Relaxed structures from a DFT study of the aqueous equilibrium [Ge(C2H3O2)(OH)3(H2O)] + C2H4O2 ⇌ [Ge(C2H3O2)(C2H4O2)(OH)3] + H2O; ligand, in any protonation state: acetate

They can include metastable forms and fragments. Learned potentials proposed many of the starting structures.

A dissolved species (4 C, 1 Ge, 10 H and 7 O atoms, singlet), relaxed in B3LYP-D4 in a continuum of water:
22
pbc="F F F"
Ge 0.064 -0.46 -0.356
O 0.033 -2.162 0.466
C -0.089 -2.458 1.738
C 0 -3.928 2.034
O -0.265 -1.61 2.621
H -0.127 -4.119 3.106
H -0.772 -4.462 1.46
H 0.978 -4.306 1.697
O 0.121 1.417 -1.395
C -0.041 2.595 -1.005
C 0.074 3.739 -1.953
O -0.343 2.887 0.225
H -0.926 3.909 -2.389
H 0.38 4.652 -1.427
H 0.769 3.493 -2.765
O -0.508 0.499 1.046
O 1.807 -0.576 -0.691
O -1.102 -0.976 -1.592
H -0.48 -0.08 1.853
H -0.441 2.024 0.758
H 2.123 0.196 -1.188
H -1.255 -0.273 -2.244

A dissolved species (4 C, 1 Ge, 12 H and 8 O atoms, singlet), relaxed in B3LYP-D4 in a continuum of water:
25
pbc="F F F"
Ge 1.056 0.325 -0.67
O -0.437 1.325 0.072
C -1.566 1.646 -0.484
C -2.433 2.554 0.342
O -1.927 1.24 -1.605
H -2.646 2.071 1.308
H -3.371 2.782 -0.179
H -1.884 3.484 0.555
O 0.557 -1.023 0.652
C -0.107 -2.132 0.501
C -0.254 -2.947 1.755
O -0.587 -2.505 -0.584
H -0.826 -3.862 1.562
H 0.745 -3.2 2.141
H -0.758 -2.341 2.523
O 1.488 1.803 -1.634
O 2.009 1.114 0.986
O -0.094 -0.47 -2.045
O 2.533 -0.621 -1.164
H 2.262 1.622 -2.189
H 2.947 1.314 0.813
H 1.996 0.512 1.752
H -0.389 -1.362 -1.656
H -0.916 0.128 -2.071
H 2.603 -1.458 -0.681

A dissolved species (4 C, 1 Ge, 10 H and 7 O atoms, singlet), relaxed in B3LYP-D4 in a continuum of water:
22
pbc="F F F"
Ge 0.334 -1.204 0.125
O -0.741 -0.065 1.183
C -0.378 0.69 2.196
C -1.487 1.543 2.743
O 0.767 0.704 2.657
H -1.142 2.126 3.604
H -1.845 2.218 1.949
H -2.334 0.901 3.032
O -0.085 -0.31 -1.42
C 0.326 0.943 -1.62
C -0.213 1.544 -2.884
O 1.065 1.516 -0.833
H 0.183 2.556 -3.027
H -1.312 1.574 -2.826
H 0.053 0.905 -3.739
O 1.867 -1.094 0.999
O -0.79 -2.556 0.344
O 1.513 -2.369 -1.219
H 1.722 -0.439 1.727
H -0.534 -3.344 -0.16
H 1.057 -2.708 -2.009
H 1.974 -3.129 -0.821

A dissolved species (4 C, 1 Ge, 8 H and 6 O atoms, singlet), relaxed in B3LYP-D4 in a continuum of water:
19
pbc="F F F"
Ge -0.035 0.21 1.086
O -1.853 0.449 0.387
C -1.816 -0.625 -0.328
C -2.979 -1.048 -1.146
O -0.723 -1.257 -0.26
H -3.835 -1.222 -0.474
H -3.255 -0.227 -1.824
H -2.749 -1.957 -1.712
O 1.821 -0.255 0.64
C 1.839 0.472 -0.426
C 3.055 0.58 -1.268
O 0.749 1.067 -0.667
H 3.371 -0.43 -1.57
H 2.868 1.206 -2.147
H 3.865 1.01 -0.658
O 0.204 1.797 1.89
O -0.337 -0.958 2.415
H -0.042 -0.601 3.268
H -0.149 1.79 2.795

A dissolved species with 12 outer waters (4 C, 1 Ge, 34 H and 19 O atoms, singlet), relaxed in B3LYP-D4 in a continuum of water:
58
pbc="F F F"
Ge -0.531 0.073 1.162
O -0.515 -1.381 2.395
C -1.16 -1.496 3.528
C -0.771 -2.701 4.337
O -2.015 -0.685 3.91
H -1.393 -2.787 5.235
H -0.866 -3.605 3.718
H 0.29 -2.61 4.622
O -0.528 1.61 -0.245
C -1.14 2.698 -0.313
C -0.757 3.719 -1.325
O -2.104 3.009 0.503
H -1.602 4.377 -1.562
H 0.052 4.328 -0.886
H -0.365 3.229 -2.225
O -2.108 0.758 1.706
O 0.979 0.731 1.811
O -0.49 -1.074 -0.198
H -2.306 0.382 2.608
H -2.258 2.234 1.14
H 1.482 1.304 1.159
H -0.515 -0.655 -1.104
O -3.717 -3.381 2.168
H -3.35 -3.114 1.295
H -2.978 -3.808 2.624
O -2.945 1.267 -2.433
H -3.382 0.81 -1.666
H -3.572 1.189 -3.167
O 2.51 2.097 0.104
H 3.349 1.599 0.217
H 2.195 1.814 -0.788
O 3.505 -1.05 -1.828
H 3.949 -1.609 -2.482
H 2.931 -1.657 -1.283
O 1.951 -2.483 -0.147
H 2.341 -2.112 0.68
H 1.066 -2.06 -0.196
O -4.015 -0.013 -0.277
H -3.463 0.314 0.464
H -3.719 -0.945 -0.38
O 4.652 0.288 0.274
H 4.417 -0.206 -0.549
H 5.609 0.432 0.24
O 1.867 1.096 -2.401
H 0.964 0.724 -2.521
H 2.463 0.316 -2.32
O -2.806 -2.534 -0.307
H -1.911 -2.117 -0.288
H -2.796 -3.159 -1.048
O 3.027 -1.159 2.058
H 2.281 -0.519 2.093
H 3.715 -0.679 1.548
O -0.629 -0.075 -2.678
H -0.715 -0.757 -3.362
H -1.49 0.427 -2.676
O 2.425 3.219 -4.046
H 2.654 3.939 -3.441
H 2.241 2.448 -3.457

A dissolved species with 12 outer waters (4 C, 1 Ge, 36 H and 20 O atoms, singlet), relaxed in B3LYP-D4 in a continuum of water:
61
pbc="F F F"
Ge -0.429 0.683 0.188
O -0.62 -1.127 0.874
C -0.22 -1.668 1.99
C -0.619 -3.102 2.185
O 0.458 -1.064 2.841
H -0.451 -3.41 3.223
H -1.67 -3.248 1.901
H -0.004 -3.726 1.517
O -0.073 2.605 -0.444
C -0.676 3.67 -0.139
C -0.223 4.959 -0.736
O -1.67 3.691 0.678
H -0.184 4.853 -1.831
H -0.883 5.786 -0.451
H 0.803 5.158 -0.389
O -1.804 1.314 1.287
O 0.99 0.156 -0.858
O -1.664 0.438 -1.151
H -1.67 1.147 2.262
H -1.844 2.694 1.035
H 1.654 0.86 -0.984
H -1.21 0.355 -2.003
O 0.841 1.182 1.651
H 1.815 1.321 1.367
H 0.833 0.391 2.273
O 0.913 -0.656 -3.46
H 0.856 -0.364 -2.517
H 1.051 -1.624 -3.383
O 2.284 -2.168 -0.304
H 1.777 -1.333 -0.458
H 2.087 -2.708 -1.096
O 2.663 2.452 -1.568
H 1.77 2.836 -1.532
H 2.755 2.034 -2.461
O 1.103 -3.327 -2.631
H 0.214 -3.313 -2.192
H 1.164 -4.18 -3.086
O -3.528 -1.488 -1.26
H -2.862 -0.747 -1.261
H -4.126 -1.301 -2
O -4.162 -0.185 1.178
H -4.093 -0.744 0.375
H -3.362 0.388 1.137
O 3.313 1.571 0.973
H 3.753 0.688 0.879
H 3.224 1.91 0.054
O 4.463 -0.919 0.719
H 3.763 -1.458 0.27
H 5.215 -0.918 0.108
O 2.892 1.151 -3.975
H 2.24 0.411 -3.865
H 3.757 0.719 -4.044
O -1.183 -3.056 -1.182
H -0.905 -2.423 -0.49
H -2.058 -2.707 -1.448
O -3.522 -1.258 3.592
H -4.302 -1.218 4.165
H -3.835 -0.95 2.702
O -1.649 0.723 3.924
H -0.811 0.231 3.945
H -2.339 0.013 3.903
